Relaxed structures from a DFT study of Ru(EtCp)2 adsorbed on Ru(0001) precovered with 10.1 H per nm²

They can include metastable forms and reference structures, such as a clean host or a free molecule. Learned potentials proposed many of the starting structures, and made any amorphous part.

A slab (C14H34Ru101), relaxed in rev-vdW-DF2 with the first 50 atoms held:
149
Lattice="13.5531 0 0 -6.7765 11.7373 0 0 0 27.5" pbc="T T F"
Ru 0 1.565 6
Ru 2.711 1.565 6
Ru 5.421 1.565 6
Ru 8.132 1.565 6
Ru 10.842 1.565 6
Ru -1.355 3.912 6
Ru 1.355 3.912 6
Ru 4.066 3.912 6
Ru 6.777 3.912 6
Ru 9.487 3.912 6
Ru -2.711 6.26 6
Ru 0 6.26 6
Ru 2.711 6.26 6
Ru 5.421 6.26 6
Ru 8.132 6.26 6
Ru -4.066 8.607 6
Ru -1.355 8.607 6
Ru 1.355 8.607 6
Ru 4.066 8.607 6
Ru 6.776 8.607 6
Ru -5.421 10.955 6
Ru -2.711 10.955 6
Ru 0 10.955 6
Ru 2.711 10.955 6
Ru 5.421 10.955 6
Ru 1.355 0.782 8.138
Ru 4.066 0.782 8.138
Ru 6.777 0.782 8.138
Ru 9.487 0.782 8.138
Ru 12.198 0.782 8.138
Ru 0 3.13 8.138
Ru 2.711 3.13 8.138
Ru 5.421 3.13 8.138
Ru 8.132 3.13 8.138
Ru 10.843 3.13 8.138
Ru -1.355 5.477 8.138
Ru 1.355 5.477 8.138
Ru 4.066 5.477 8.138
Ru 6.777 5.477 8.138
Ru 9.487 5.477 8.138
Ru -2.711 7.825 8.138
Ru 0 7.825 8.138
Ru 2.711 7.825 8.138
Ru 5.421 7.825 8.138
Ru 8.132 7.825 8.138
Ru -4.066 10.172 8.138
Ru -1.355 10.172 8.138
Ru 1.355 10.172 8.138
Ru 4.066 10.172 8.138
Ru 6.777 10.172 8.138
Ru 0 1.563 10.262
Ru 2.712 1.567 10.261
Ru 5.428 1.561 10.273
Ru 8.136 1.571 10.259
Ru 10.843 1.562 10.268
Ru -1.354 3.911 10.267
Ru 1.361 3.908 10.259
Ru 4.067 3.909 10.255
Ru 6.77 3.913 10.261
Ru 9.485 3.91 10.262
Ru -2.71 6.257 10.271
Ru 0.006 6.255 10.273
Ru 2.711 6.261 10.265
Ru 5.423 6.268 10.262
Ru 8.137 6.258 10.265
Ru -4.066 8.607 10.27
Ru -1.351 8.604 10.269
Ru 1.364 8.607 10.275
Ru 4.072 8.603 10.254
Ru 6.775 8.606 10.253
Ru -5.42 10.955 10.267
Ru -2.711 10.957 10.272
Ru 0.005 10.954 10.268
Ru 2.713 10.951 10.262
Ru 5.423 10.959 10.255
Ru 6.802 0.776 12.338
Ru 2.705 3.131 12.326
Ru 5.415 3.113 12.346
Ru 8.129 3.118 12.328
Ru 4.069 5.477 12.346
Ru 6.787 5.481 12.336
Ru 5.419 7.861 12.313
Ru 1.381 0.79 12.393
Ru 4.072 0.794 12.357
Ru 9.447 0.776 12.368
Ru 12.199 0.765 12.385
Ru 0.02 3.14 12.389
Ru 10.826 3.137 12.393
Ru -1.354 5.485 12.394
Ru 1.384 5.473 12.361
Ru 9.483 5.478 12.354
Ru -2.71 7.824 12.389
Ru 0.01 7.821 12.393
Ru 2.742 7.811 12.367
Ru 8.112 7.825 12.353
Ru 6.756 10.138 12.363
Ru -4.057 10.168 12.39
Ru -1.336 10.182 12.392
Ru 1.357 10.193 12.37
Ru 4.075 10.151 12.366
H 2.713 0.018 13.436
H 5.437 0.044 13.421
H 9.45 2.337 13.431
H 12.195 2.347 13.41
H 1.374 2.361 13.44
H 0.007 4.687 13.421
H 10.821 4.685 13.434
H -1.351 7.039 13.441
H 1.412 7.023 13.428
H 9.424 7.018 13.424
H -2.708 9.39 13.432
H 0.01 9.41 13.437
H 2.755 9.385 13.424
H 8.084 9.358 13.429
H 4.056 11.715 13.409
H 6.767 11.719 13.408
C 5.245 4.784 14.278
H 4.275 5.39 14.312
C 5.293 3.376 14.741
C 6.536 5.385 14.697
H 6.762 6.453 14.717
H 4.437 2.702 14.791
H 7.23 1.164 14.948
C 7.326 4.35 15.325
C 6.578 3.13 15.367
H 2.15 4.49 15.523
H 8.343 4.486 15.684
C 7.041 1.791 15.848
H 0.744 5.515 15.853
H 9.159 2.212 16.121
H 2.801 6.87 16.165
C 1.628 5.053 16.313
H 6.213 1.294 16.382
Ru 5.498 4.694 16.491
C 8.306 1.826 16.699
C 2.532 6.119 16.929
H 8.569 0.815 17.037
H 1.274 4.333 17.067
H 8.174 2.464 17.587
C 3.788 5.587 17.555
H 5.131 7.39 17.557
H 1.97 6.672 17.705
C 4.982 6.344 17.818
H 3.324 3.423 17.981
C 4.025 4.252 18.038
C 5.939 5.492 18.461
C 5.345 4.192 18.595
H 6.935 5.78 18.788
H 5.809 3.317 19.043

A slab (C14H34Ru101), relaxed in rev-vdW-DF2 with the first 50 atoms held:
149
Lattice="13.5531 0 0 -6.7765 11.7373 0 0 0 27.5" pbc="T T F"
Ru 0 1.565 6
Ru 2.711 1.565 6
Ru 5.421 1.565 6
Ru 8.132 1.565 6
Ru 10.842 1.565 6
Ru -1.355 3.912 6
Ru 1.355 3.912 6
Ru 4.066 3.912 6
Ru 6.777 3.912 6
Ru 9.487 3.912 6
Ru -2.711 6.26 6
Ru 0 6.26 6
Ru 2.711 6.26 6
Ru 5.421 6.26 6
Ru 8.132 6.26 6
Ru -4.066 8.607 6
Ru -1.355 8.607 6
Ru 1.355 8.607 6
Ru 4.066 8.607 6
Ru 6.776 8.607 6
Ru -5.421 10.955 6
Ru -2.711 10.955 6
Ru 0 10.955 6
Ru 2.711 10.955 6
Ru 5.421 10.955 6
Ru 1.355 0.782 8.138
Ru 4.066 0.782 8.138
Ru 6.777 0.782 8.138
Ru 9.487 0.782 8.138
Ru 12.198 0.782 8.138
Ru 0 3.13 8.138
Ru 2.711 3.13 8.138
Ru 5.421 3.13 8.138
Ru 8.132 3.13 8.138
Ru 10.843 3.13 8.138
Ru -1.355 5.477 8.138
Ru 1.355 5.477 8.138
Ru 4.066 5.477 8.138
Ru 6.777 5.477 8.138
Ru 9.487 5.477 8.138
Ru -2.711 7.825 8.138
Ru 0 7.825 8.138
Ru 2.711 7.825 8.138
Ru 5.421 7.825 8.138
Ru 8.132 7.825 8.138
Ru -4.066 10.172 8.138
Ru -1.355 10.172 8.138
Ru 1.355 10.172 8.138
Ru 4.066 10.172 8.138
Ru 6.777 10.172 8.138
Ru 6.78 8.607 10.242
Ru 0.003 1.561 10.265
Ru 2.711 1.571 10.253
Ru 5.424 1.561 10.277
Ru 8.135 1.571 10.26
Ru 10.844 1.562 10.269
Ru -1.353 3.91 10.268
Ru 1.358 3.909 10.261
Ru 4.071 3.909 10.255
Ru 6.771 3.911 10.261
Ru 9.486 3.91 10.263
Ru -2.709 6.258 10.273
Ru 0.007 6.257 10.272
Ru 2.716 6.258 10.278
Ru 5.425 6.266 10.265
Ru 8.136 6.261 10.267
Ru -4.068 8.607 10.272
Ru -1.352 8.604 10.266
Ru 1.357 8.609 10.265
Ru 4.074 8.602 10.26
Ru -5.422 10.954 10.262
Ru -2.711 10.959 10.269
Ru 0.004 10.957 10.265
Ru 2.713 10.95 10.26
Ru 5.422 10.959 10.255
Ru 4.042 0.781 12.337
Ru 6.801 0.775 12.336
Ru 2.703 3.117 12.325
Ru 8.132 3.12 12.327
Ru 6.796 5.468 12.337
Ru 5.443 7.866 12.335
Ru 1.405 0.772 12.368
Ru 9.448 0.774 12.368
Ru 12.2 0.768 12.387
Ru 0.019 3.136 12.392
Ru 5.424 3.108 12.36
Ru 10.829 3.135 12.391
Ru 4.057 5.449 12.356
Ru -1.354 5.484 12.397
Ru 1.368 5.464 12.362
Ru 9.482 5.479 12.354
Ru -2.711 7.825 12.387
Ru 0.007 7.821 12.392
Ru 2.73 7.821 12.395
Ru 8.11 7.821 12.358
Ru -4.062 10.193 12.366
Ru -1.356 10.193 12.393
Ru 1.353 10.196 12.367
Ru 4.072 10.169 12.363
Ru 6.768 10.152 12.36
H 5.412 0.03 13.417
H -1.352 2.344 13.416
H 1.404 2.337 13.437
H 9.452 2.332 13.428
H 0.005 4.681 13.433
H 10.823 4.688 13.433
H -1.353 7.042 13.441
H 1.394 7.035 13.429
H 9.425 7.027 13.426
H 4.09 7.112 13.404
H -2.711 9.412 13.428
H 0.002 9.415 13.426
H 2.725 9.404 13.419
H 8.084 9.379 13.422
H -6.763 11.714 13.404
H 4.061 11.719 13.418
C 5.27 4.597 14.336
H 4.278 5.13 14.36
C 6.543 5.252 14.707
H 6.724 6.33 14.713
H 4.566 2.48 14.844
C 5.389 3.19 14.778
H 7.419 1.057 14.936
C 7.397 4.248 15.303
C 6.7 2.999 15.369
H 2.279 4.383 15.537
H 8.419 4.426 15.629
C 7.226 1.679 15.839
H 0.869 5.392 15.897
H 9.332 2.186 16.063
C 1.748 4.91 16.346
H 2.915 6.737 16.298
H 6.432 1.153 16.393
Ru 5.594 4.516 16.53
C 8.508 1.766 16.66
H 8.819 0.766 16.992
C 2.644 5.948 17.021
H 1.388 4.155 17.06
H 8.37 2.399 17.551
C 3.901 5.393 17.627
H 5.253 7.188 17.664
H 2.074 6.457 17.82
C 5.1 6.137 17.902
H 3.427 3.222 18.006
C 4.133 4.046 18.078
C 6.057 5.265 18.515
C 5.457 3.965 18.624
H 7.057 5.54 18.841
H 5.92 3.078 19.049

A slab (C14H34Ru101), relaxed in rev-vdW-DF2 with the first 50 atoms held:
149
Lattice="13.5531 0 0 -6.7765 11.7373 0 0 0 27.5" pbc="T T F"
Ru 0 1.565 6
Ru 2.711 1.565 6
Ru 5.421 1.565 6
Ru 8.132 1.565 6
Ru 10.842 1.565 6
Ru -1.355 3.912 6
Ru 1.355 3.912 6
Ru 4.066 3.912 6
Ru 6.777 3.912 6
Ru 9.487 3.912 6
Ru -2.711 6.26 6
Ru 0 6.26 6
Ru 2.711 6.26 6
Ru 5.421 6.26 6
Ru 8.132 6.26 6
Ru -4.066 8.607 6
Ru -1.355 8.607 6
Ru 1.355 8.607 6
Ru 4.066 8.607 6
Ru 6.776 8.607 6
Ru -5.421 10.955 6
Ru -2.711 10.955 6
Ru 0 10.955 6
Ru 2.711 10.955 6
Ru 5.421 10.955 6
Ru 1.355 0.782 8.138
Ru 4.066 0.782 8.138
Ru 6.777 0.782 8.138
Ru 9.487 0.782 8.138
Ru 12.198 0.782 8.138
Ru 0 3.13 8.138
Ru 2.711 3.13 8.138
Ru 5.421 3.13 8.138
Ru 8.132 3.13 8.138
Ru 10.843 3.13 8.138
Ru -1.355 5.477 8.138
Ru 1.355 5.477 8.138
Ru 4.066 5.477 8.138
Ru 6.777 5.477 8.138
Ru 9.487 5.477 8.138
Ru -2.711 7.825 8.138
Ru 0 7.825 8.138
Ru 2.711 7.825 8.138
Ru 5.421 7.825 8.138
Ru 8.132 7.825 8.138
Ru -4.066 10.172 8.138
Ru -1.355 10.172 8.138
Ru 1.355 10.172 8.138
Ru 4.066 10.172 8.138
Ru 6.777 10.172 8.138
Ru 0.001 1.56 10.263
Ru 2.709 1.57 10.251
Ru 5.421 1.563 10.275
Ru 8.133 1.569 10.267
Ru 10.847 1.565 10.269
Ru -1.35 3.911 10.262
Ru 1.362 3.908 10.258
Ru 4.067 3.91 10.255
Ru 6.771 3.914 10.264
Ru 9.485 3.906 10.255
Ru -2.709 6.257 10.267
Ru 0.005 6.254 10.274
Ru 2.709 6.259 10.262
Ru 5.423 6.261 10.255
Ru 8.139 6.256 10.272
Ru -4.07 8.607 10.272
Ru -1.351 8.605 10.269
Ru 1.361 8.606 10.272
Ru 4.074 8.605 10.26
Ru 6.776 8.604 10.258
Ru -5.42 10.952 10.258
Ru -2.71 10.956 10.267
Ru 0.004 10.956 10.269
Ru 2.711 10.954 10.267
Ru 5.422 10.958 10.263
Ru 4.044 0.78 12.335
Ru 2.705 3.11 12.325
Ru 5.419 3.115 12.35
Ru 8.145 3.142 12.331
Ru 4.065 5.479 12.344
Ru 6.787 5.485 12.337
Ru 9.507 5.46 12.336
Ru 5.419 7.832 12.326
Ru 1.399 0.777 12.364
Ru 6.772 0.796 12.358
Ru 9.474 0.793 12.394
Ru 12.195 0.782 12.387
Ru 0.001 3.143 12.392
Ru 10.827 3.167 12.368
Ru -1.372 5.47 12.367
Ru 1.381 5.475 12.359
Ru -2.712 7.8 12.389
Ru 0.007 7.822 12.393
Ru 2.728 7.802 12.365
Ru 8.128 7.813 12.357
Ru 4.069 10.149 12.392
Ru -4.057 10.191 12.365
Ru -1.372 10.183 12.392
Ru 1.348 10.166 12.393
Ru 6.797 10.161 12.391
H 5.39 0.048 13.424
H 8.139 0.01 13.423
H 1.395 2.346 13.43
H -1.354 2.375 13.417
H 9.472 2.382 13.435
H -0.006 4.672 13.418
H -1.365 7.029 13.436
H 1.408 7.013 13.436
H 9.452 7.001 13.43
H -2.712 9.406 13.427
H -0.005 9.393 13.436
H 2.724 9.373 13.426
H 5.427 9.368 13.433
H 8.118 9.394 13.43
H -6.749 11.728 13.409
H 4.06 11.735 13.422
C 5.222 4.804 14.268
H 4.244 5.407 14.294
C 6.504 5.422 14.697
H 6.722 6.491 14.701
H 4.418 2.728 14.804
C 5.269 3.409 14.766
H 7.138 1.189 15.102
C 6.538 3.187 15.427
C 7.282 4.407 15.37
H 2.104 4.369 15.521
H 8.292 4.557 15.745
H 0.642 5.325 15.814
C 6.988 1.865 15.967
H 2.622 6.802 16.072
H 9.119 2.263 16.169
C 1.55 4.931 16.29
Ru 5.43 4.778 16.485
H 6.166 1.419 16.551
C 8.274 1.923 16.786
C 2.392 6.068 16.864
H 1.237 4.22 17.07
H 8.528 0.926 17.172
H 4.922 7.498 17.427
C 3.674 5.63 17.511
H 8.175 2.608 17.642
H 1.799 6.618 17.618
C 4.826 6.459 17.737
H 3.321 3.467 18.035
C 3.979 4.333 18.053
C 5.826 5.688 18.416
C 5.299 4.367 18.61
H 6.805 6.042 18.729
H 5.808 3.538 19.098

A slab (C14H34Ru101), relaxed in rev-vdW-DF2 with the first 50 atoms held:
149
Lattice="13.5531 0 0 -6.7765 11.7373 0 0 0 27.5" pbc="T T F"
Ru 0 1.565 6
Ru 2.711 1.565 6
Ru 5.421 1.565 6
Ru 8.132 1.565 6
Ru 10.842 1.565 6
Ru -1.355 3.912 6
Ru 1.355 3.912 6
Ru 4.066 3.912 6
Ru 6.777 3.912 6
Ru 9.487 3.912 6
Ru -2.711 6.26 6
Ru 0 6.26 6
Ru 2.711 6.26 6
Ru 5.421 6.26 6
Ru 8.132 6.26 6
Ru -4.066 8.607 6
Ru -1.355 8.607 6
Ru 1.355 8.607 6
Ru 4.066 8.607 6
Ru 6.776 8.607 6
Ru -5.421 10.955 6
Ru -2.711 10.955 6
Ru 0 10.955 6
Ru 2.711 10.955 6
Ru 5.421 10.955 6
Ru 1.355 0.782 8.138
Ru 4.066 0.782 8.138
Ru 6.777 0.782 8.138
Ru 9.487 0.782 8.138
Ru 12.198 0.782 8.138
Ru 0 3.13 8.138
Ru 2.711 3.13 8.138
Ru 5.421 3.13 8.138
Ru 8.132 3.13 8.138
Ru 10.843 3.13 8.138
Ru -1.355 5.477 8.138
Ru 1.355 5.477 8.138
Ru 4.066 5.477 8.138
Ru 6.777 5.477 8.138
Ru 9.487 5.477 8.138
Ru -2.711 7.825 8.138
Ru 0 7.825 8.138
Ru 2.711 7.825 8.138
Ru 5.421 7.825 8.138
Ru 8.132 7.825 8.138
Ru -4.066 10.172 8.138
Ru -1.355 10.172 8.138
Ru 1.355 10.172 8.138
Ru 4.066 10.172 8.138
Ru 6.777 10.172 8.138
Ru 0 1.566 10.264
Ru 2.713 1.564 10.253
Ru 5.425 1.561 10.274
Ru 8.136 1.571 10.26
Ru 10.843 1.563 10.268
Ru -1.353 3.913 10.27
Ru 1.361 3.907 10.264
Ru 4.066 3.909 10.258
Ru 6.772 3.914 10.261
Ru 9.485 3.909 10.26
Ru -2.713 6.257 10.264
Ru 0.005 6.259 10.26
Ru 2.717 6.258 10.278
Ru 5.427 6.266 10.259
Ru 8.136 6.259 10.264
Ru -4.065 8.607 10.273
Ru -1.351 8.608 10.261
Ru 1.36 8.606 10.278
Ru 4.068 8.604 10.257
Ru 6.775 8.605 10.253
Ru -5.419 10.953 10.266
Ru -2.712 10.959 10.272
Ru 0.006 10.955 10.267
Ru 2.713 10.951 10.263
Ru 5.424 10.959 10.257
Ru 6.8 0.777 12.337
Ru 5.432 3.11 12.349
Ru 8.129 3.114 12.325
Ru 6.794 5.477 12.346
Ru 9.504 5.492 12.349
Ru 5.414 7.859 12.313
Ru 1.378 0.792 12.391
Ru 4.073 0.801 12.361
Ru 9.447 0.775 12.367
Ru 12.198 0.766 12.386
Ru -0.003 3.128 12.39
Ru 2.712 3.11 12.351
Ru 10.831 3.135 12.394
Ru -1.353 5.512 12.366
Ru 1.348 5.494 12.389
Ru 4.088 5.501 12.359
Ru -2.683 7.811 12.363
Ru -0.018 7.81 12.367
Ru 2.744 7.83 12.37
Ru 8.112 7.83 12.353
Ru 6.76 10.139 12.363
Ru -4.059 10.168 12.392
Ru -1.338 10.161 12.391
Ru 1.36 10.195 12.372
Ru 4.075 10.15 12.366
H 2.714 0.016 13.433
H 5.431 0.035 13.413
H 1.372 2.34 13.438
H 9.458 2.343 13.429
H 12.19 2.35 13.427
H -0.007 4.717 13.423
H 2.692 4.677 13.377
H 10.823 4.707 13.425
H 1.372 7.026 13.427
H 9.45 7.016 13.416
H -2.691 9.378 13.427
H -0.007 9.4 13.433
H 2.75 9.391 13.435
H 8.088 9.356 13.434
H 4.059 11.715 13.409
H 6.768 11.717 13.408
C 5.427 4.84 14.322
H 4.504 5.489 14.353
C 5.423 3.421 14.744
C 6.745 5.383 14.729
H 4.54 2.781 14.786
H 7.01 6.439 14.77
H 7.264 1.125 14.903
C 7.496 4.306 15.331
C 6.703 3.114 15.353
H 8.52 4.395 15.687
C 7.117 1.751 15.812
H 2.374 3.932 15.751
H 9.256 2.079 16.049
H 0.856 4.802 16.024
H 2.706 6.434 16.186
H 6.279 1.284 16.356
C 1.796 4.491 16.502
Ru 5.683 4.69 16.519
C 8.398 1.724 16.639
H 8.623 0.698 16.961
C 2.569 5.708 17.007
H 1.545 3.802 17.322
H 8.31 2.356 17.536
H 4.981 7.365 17.456
C 3.909 5.395 17.609
H 1.965 6.233 17.77
C 4.991 6.326 17.781
H 3.772 3.217 18.172
C 4.349 4.139 18.154
C 6.082 5.658 18.427
C 5.683 4.298 18.655
H 7.037 6.1 18.695
H 6.284 3.525 19.128

A slab (C14H34Ru101), relaxed in rev-vdW-DF2 with the first 50 atoms held:
149
Lattice="13.5531 0 0 -6.7765 11.7373 0 0 0 27.5" pbc="T T F"
Ru 0 1.565 6
Ru 2.711 1.565 6
Ru 5.421 1.565 6
Ru 8.132 1.565 6
Ru 10.842 1.565 6
Ru -1.355 3.912 6
Ru 1.355 3.912 6
Ru 4.066 3.912 6
Ru 6.777 3.912 6
Ru 9.487 3.912 6
Ru -2.711 6.26 6
Ru 0 6.26 6
Ru 2.711 6.26 6
Ru 5.421 6.26 6
Ru 8.132 6.26 6
Ru -4.066 8.607 6
Ru -1.355 8.607 6
Ru 1.355 8.607 6
Ru 4.066 8.607 6
Ru 6.776 8.607 6
Ru -5.421 10.955 6
Ru -2.711 10.955 6
Ru 0 10.955 6
Ru 2.711 10.955 6
Ru 5.421 10.955 6
Ru 1.355 0.782 8.138
Ru 4.066 0.782 8.138
Ru 6.777 0.782 8.138
Ru 9.487 0.782 8.138
Ru 12.198 0.782 8.138
Ru 0 3.13 8.138
Ru 2.711 3.13 8.138
Ru 5.421 3.13 8.138
Ru 8.132 3.13 8.138
Ru 10.843 3.13 8.138
Ru -1.355 5.477 8.138
Ru 1.355 5.477 8.138
Ru 4.066 5.477 8.138
Ru 6.777 5.477 8.138
Ru 9.487 5.477 8.138
Ru -2.711 7.825 8.138
Ru 0 7.825 8.138
Ru 2.711 7.825 8.138
Ru 5.421 7.825 8.138
Ru 8.132 7.825 8.138
Ru -4.066 10.172 8.138
Ru -1.355 10.172 8.138
Ru 1.355 10.172 8.138
Ru 4.066 10.172 8.138
Ru 6.777 10.172 8.138
Ru -0.005 1.569 10.26
Ru 2.71 1.562 10.256
Ru 5.423 1.564 10.268
Ru 8.136 1.567 10.263
Ru 10.844 1.559 10.269
Ru -1.349 3.911 10.269
Ru 1.365 3.908 10.255
Ru 4.063 3.912 10.277
Ru 6.773 3.913 10.268
Ru 9.489 3.911 10.258
Ru -2.709 6.255 10.272
Ru -0.002 6.261 10.256
Ru 2.705 6.259 10.271
Ru 5.428 6.256 10.251
Ru 8.136 6.261 10.258
Ru -4.066 8.607 10.268
Ru -1.357 8.608 10.264
Ru 1.361 8.608 10.271
Ru 4.071 8.601 10.26
Ru 6.769 8.608 10.261
Ru 0 10.949 10.262
Ru -5.419 10.958 10.258
Ru -2.711 10.958 10.273
Ru 2.715 10.954 10.261
Ru 5.428 10.951 10.26
Ru 1.342 0.769 12.33
Ru 2.725 3.103 12.346
Ru 6.795 5.49 12.342
Ru 5.434 7.803 12.344
Ru 8.106 7.822 12.342
Ru 6.807 10.16 12.343
Ru 4.05 0.82 12.369
Ru 6.789 0.775 12.368
Ru 9.458 0.769 12.368
Ru 12.232 0.77 12.362
Ru 0.024 3.127 12.351
Ru 5.42 3.131 12.371
Ru 8.131 3.132 12.363
Ru 10.846 3.147 12.394
Ru -1.344 5.476 12.358
Ru 1.352 5.466 12.358
Ru 4.083 5.5 12.366
Ru 9.445 5.476 12.367
Ru -2.731 7.832 12.394
Ru 0.001 7.807 12.389
Ru 2.74 7.814 12.368
Ru -4.096 10.17 12.365
Ru -1.34 10.183 12.391
Ru 1.357 10.201 12.367
Ru 4.069 10.171 12.394
H 2.66 0.03 13.426
H 5.424 0.015 13.419
H 6.776 2.346 13.422
H 12.185 2.328 13.399
H 9.482 2.363 13.42
H 2.738 4.715 13.372
H 5.422 4.728 13.424
H 10.848 4.676 13.425
H -1.343 7.035 13.429
H 1.361 7.034 13.401
H 9.438 7.041 13.427
H -2.732 9.389 13.421
H 0.006 9.401 13.421
H 2.734 9.405 13.426
H 5.443 9.378 13.411
H 4.074 11.715 13.415
H 0.187 2.561 14.898
C 0.915 3.304 15.226
H -0.258 5.232 15.218
C 0.675 4.712 15.425
H 2.658 7.181 15.398
H 2.751 2.052 15.618
C 2.265 3.024 15.643
H 0.188 7.568 15.619
C 1.866 5.302 15.982
H -2.014 3.638 16.091
C 2.836 4.25 16.116
C 2.109 6.754 16.263
H 3.851 4.377 16.487
C 0.844 7.574 16.504
H 9.897 3.883 16.729
H 1.094 8.623 16.717
C 10.899 3.502 16.975
H 2.794 6.84 17.123
H 10.806 2.421 17.157
Ru 1.075 3.758 17.34
H 0.27 7.173 17.353
H -2.044 5.317 17.988
H -0.69 1.574 18.157
C -2.078 4.233 18.189
C -0.178 2.446 18.555
C -0.706 3.783 18.603
H 10.792 4.104 19.049
C 1.148 2.456 19.1
H 1.805 1.595 19.195
C 0.312 4.613 19.194
H 0.221 5.68 19.385
C 1.452 3.798 19.497
H 2.379 4.137 19.951

A slab (C14H34Ru101), relaxed in rev-vdW-DF2 with the first 50 atoms held:
149
Lattice="13.5531 0 0 -6.7765 11.7373 0 0 0 27.5" pbc="T T F"
Ru 0 1.565 6
Ru 2.711 1.565 6
Ru 5.421 1.565 6
Ru 8.132 1.565 6
Ru 10.842 1.565 6
Ru -1.355 3.912 6
Ru 1.355 3.912 6
Ru 4.066 3.912 6
Ru 6.776 3.912 6
Ru 9.487 3.912 6
Ru -2.711 6.26 6
Ru 0 6.26 6
Ru 2.711 6.26 6
Ru 5.421 6.26 6
Ru 8.132 6.26 6
Ru -4.066 8.607 6
Ru -1.355 8.607 6
Ru 1.355 8.607 6
Ru 4.066 8.607 6
Ru 6.776 8.607 6
Ru -5.421 10.955 6
Ru -2.711 10.955 6
Ru 0 10.955 6
Ru 2.711 10.955 6
Ru 5.421 10.955 6
Ru 1.355 0.782 8.138
Ru 4.066 0.782 8.138
Ru 6.776 0.782 8.138
Ru 9.487 0.782 8.138
Ru 12.198 0.782 8.138
Ru 0 3.13 8.138
Ru 2.711 3.13 8.138
Ru 5.421 3.13 8.138
Ru 8.132 3.13 8.138
Ru 10.842 3.13 8.138
Ru -1.355 5.477 8.138
Ru 1.355 5.477 8.138
Ru 4.066 5.477 8.138
Ru 6.776 5.477 8.138
Ru 9.487 5.477 8.138
Ru -2.711 7.825 8.138
Ru 0 7.825 8.138
Ru 2.711 7.825 8.138
Ru 5.421 7.825 8.138
Ru 8.132 7.825 8.138
Ru -4.066 10.172 8.138
Ru -1.355 10.172 8.138
Ru 1.355 10.172 8.138
Ru 4.066 10.172 8.138
Ru 6.776 10.172 8.138
Ru -0.006 1.57 10.261
Ru 2.709 1.561 10.256
Ru 5.423 1.564 10.268
Ru 8.135 1.567 10.263
Ru 10.844 1.558 10.269
Ru -1.349 3.911 10.268
Ru 1.364 3.908 10.256
Ru 4.063 3.912 10.277
Ru 6.773 3.913 10.268
Ru 9.489 3.911 10.258
Ru -2.709 6.255 10.272
Ru -0.002 6.261 10.256
Ru 2.705 6.258 10.271
Ru 5.428 6.256 10.252
Ru 8.136 6.261 10.258
Ru -4.066 8.607 10.268
Ru -1.357 8.608 10.264
Ru 1.361 8.608 10.271
Ru 4.071 8.601 10.26
Ru 6.769 8.608 10.261
Ru -0.001 10.949 10.262
Ru -5.419 10.958 10.258
Ru -2.711 10.958 10.273
Ru 2.714 10.954 10.261
Ru 5.428 10.95 10.26
Ru 1.342 0.772 12.332
Ru 2.724 3.101 12.345
Ru 6.795 5.49 12.343
Ru 5.434 7.802 12.344
Ru 8.106 7.822 12.342
Ru 6.807 10.16 12.343
Ru 4.049 0.82 12.369
Ru 6.789 0.775 12.367
Ru 9.457 0.769 12.367
Ru 12.232 0.77 12.362
Ru 0.024 3.126 12.353
Ru 5.419 3.132 12.371
Ru 8.13 3.132 12.363
Ru 10.845 3.147 12.393
Ru -1.345 5.477 12.357
Ru 1.351 5.464 12.361
Ru 4.083 5.499 12.366
Ru 9.445 5.475 12.367
Ru -2.731 7.833 12.394
Ru 0.001 7.808 12.387
Ru 2.74 7.815 12.368
Ru -4.097 10.17 12.366
Ru -1.341 10.183 12.391
Ru 1.357 10.201 12.367
Ru 4.069 10.171 12.394
H 2.66 0.03 13.426
H 5.424 0.015 13.419
H 6.775 2.346 13.422
H 12.182 2.324 13.395
H 9.482 2.363 13.419
H 2.74 4.704 13.374
H 5.423 4.729 13.424
H 10.848 4.675 13.425
H -1.342 7.038 13.429
H 1.361 7.04 13.396
H 9.437 7.041 13.428
H -2.732 9.389 13.421
H 0.005 9.402 13.421
H 2.734 9.406 13.426
H 5.442 9.378 13.412
H 4.073 11.714 13.415
H -0.013 2.779 14.951
H -0.179 5.487 15.194
C 0.789 3.449 15.263
H 2.886 7.137 15.29
C 0.697 4.88 15.415
H 0.469 7.76 15.607
H 2.482 2.025 15.699
C 2.099 3.043 15.694
C 1.942 5.36 15.96
C 2.797 4.216 16.129
H -2.096 4.271 16.155
C 2.336 6.788 16.19
H 3.82 4.249 16.5
C 1.168 7.734 16.457
H 1.527 8.762 16.613
H 9.89 4.825 16.789
C 10.811 4.282 17.046
H 3.062 6.827 17.018
H 10.53 3.241 17.267
H 0.604 7.423 17.349
Ru 0.994 3.956 17.364
H -1.825 5.999 17.997
H -1.091 2.093 18.225
C -2.033 4.941 18.23
C -0.441 2.877 18.607
C -0.748 4.282 18.64
C 0.874 2.68 19.14
H -2.714 4.951 19.102
H 1.385 1.726 19.243
C 0.396 4.945 19.211
H 0.479 6.015 19.389
C 1.394 3.962 19.516
H 2.368 4.152 19.959
